Relaxed surfaces of MgHfO3 (I4/mcm)

Miller indices refer to the conventional cell with roughly a = 5.5 Å, c = 7.9 Å. A slab's termination, or an adsorbate's site, needn't be the most stable one. Unless it was free, the lattice is the bulk crystal's, which may come from another functional.

A (211) slab (20 Hf, 20 Mg and 60 O atoms), relaxed in r2SCAN with the first 34 atoms held:
100
Lattice="9.6288 0 0 3.1095 10.7262 0 0 0 26.8399" pbc="T T F"
O 6.663 0.349 11.433
O 8.218 5.712 11.433
O 2.418 0.695 11.644
Mg 8.01 3.376 11.644
O 3.973 6.058 11.644
Mg 9.564 8.739 11.644
Hf 4.793 4.347 12.236
Hf 6.348 9.71 12.236
O 5.613 2.637 12.828
Mg 1.576 5.318 12.828
O 7.168 8 12.828
Mg 3.131 10.681 12.828
O 1.368 2.983 13.039
O 2.923 8.346 13.039
Hf 6.433 0.926 13.42
O 8.316 1.815 13.379
Hf 7.988 6.289 13.42
O 9.871 7.178 13.379
O 4.551 0.038 13.461
O 6.106 5.401 13.461
O 3.425 4.233 13.801
O 4.979 9.596 13.801
Mg 3.217 1.897 14.012
O 8.809 4.579 14.012
Mg 4.771 7.26 14.012
O 10.363 9.942 14.012
Hf 9.629 2.868 14.604
Hf 11.184 8.231 14.604
O 0.82 1.158 15.196
Mg 6.412 3.839 15.196
O 2.375 6.521 15.196
Mg 7.967 9.203 15.196
O 6.204 1.504 15.407
O 7.759 6.867 15.407
O 6.225 9.325 7.944
O 4.769 3.76 8.381
O 9.739 0.623 8.53
O 11.289 5.819 8.533
Mg 2.192 0.68 8.594
O 8.664 4.403 8.645
Mg 10.919 7.944 8.64
Mg 9.473 2.605 8.658
Hf 5.147 7.928 8.744
O 10.15 9.83 8.698
Hf 6.589 4.22 8.866
O 3.235 8.029 8.907
Hf 8.147 9.608 8.859
O 4.201 0.653 9.039
O 7.115 2.155 9.019
O 1.813 2.644 8.974
Mg 2.954 4.289 8.96
O 6.194 6.294 8.998
O 8.812 7.484 8.958
Hf 9.732 5.743 9.718
Hf 8.149 0.474 9.82
Mg 5.058 2.158 9.881
Mg 7.137 7.146 10.641
O 9.267 2.185 10.713
O 10.822 7.526 10.71
O 5.293 8.383 10.677
O 7.827 9.133 10.738
O 6.296 3.984 10.766
O 3.614 3.262 10.881
O 10.785 4.622 11.047
O 12.373 9.97 11.049
Hf 1.679 2.573 11.075
Hf 3.12 7.927 11.101
Hf 3.227 4.652 15.739
O 3.604 2.609 15.791
O 5.191 7.956 15.792
Hf 4.668 10.006 15.765
O 2.734 9.317 15.958
O 8.15 3.446 16.102
O 5.154 5.053 16.13
O 9.68 8.595 16.074
O 6.709 10.393 16.127
O 10.684 4.195 16.163
Mg 8.84 5.433 16.199
Hf 4.718 1.379 17.02
Mg 10.918 10.421 16.958
Hf 6.245 6.836 17.122
O 8.666 1.2 17.801
O 9.782 6.285 17.841
O 8.861 10.423 17.821
O 3.112 4.55 17.932
O 7.165 5.095 17.882
Mg 3.394 8.29 17.88
O 4.535 9.934 17.866
Hf 7.829 2.971 17.98
Hf 9.387 8.359 17.974
O 5.826 2.749 18.142
Hf 10.83 4.651 18.096
Mg 1.046 1.172 18.246
Mg 5.058 4.635 18.2
O 7.313 8.176 18.195
Mg 6.503 9.974 18.181
O 3.128 1.23 18.31
O 4.687 6.76 18.307
O 11.207 8.819 18.459
O 9.751 3.254 18.896

A (211) slab (10 Hf, 10 Mg and 30 O atoms), relaxed in r2SCAN with the first 20 atoms held:
50
Lattice="5.5839 0 0 -2.681 9.248 0 0 0 26.5" pbc="T T F"
Hf 0.074 6.72 11.093
Mg 0.037 3.36 11.685
O 1.488 7.984 11.685
O 2.338 3.811 11.896
O 4.206 1.561 12.236
Hf 0 0 12.277
O -1.303 7.687 12.318
O 0.565 5.437 12.658
O 1.414 1.264 12.869
Mg 2.866 5.888 12.869
Hf 2.829 2.528 13.461
O 4.243 3.792 14.053
Mg 0.111 8.416 14.053
O 2.412 8.867 14.264
Hf 0.074 5.056 14.645
O -1.303 6.617 14.604
O 1.451 3.496 14.686
O 3.32 1.246 15.026
Mg 0.037 1.696 15.237
O 1.488 6.32 15.237
O 0.859 6.792 7.376
O 1.032 0.33 7.52
Hf -0.098 8.367 8.008
O 3.613 5.07 8.202
Mg 2.604 6.753 8.449
Mg -0.005 5.15 8.534
Hf 0.045 1.483 8.848
O 0.948 3.301 8.97
O 1.326 9.212 9.029
O -1.028 7.378 9.392
O 3.882 2.42 9.577
Hf 2.85 4.147 9.798
O 1.521 5.855 9.855
O 0.951 0.826 10.422
Mg 2.999 0.997 10.646
O -1.023 4.902 10.744
Hf 2.889 7.631 15.819
O 1.034 0.331 16.294
O -0.621 4.107 16.471
Mg 3.032 4.622 16.567
Hf 2.884 0.962 17.168
O 1.447 8.53 17.154
O 3.624 6.534 17.321
O 2.081 3.019 17.495
Mg 0.116 0.138 18.143
O 4.689 1.829 18.146
Hf 0.257 3.578 18.097
Mg -0.27 7.097 18.234
O -0.7 9.106 18.63
O 0.328 5.32 18.864
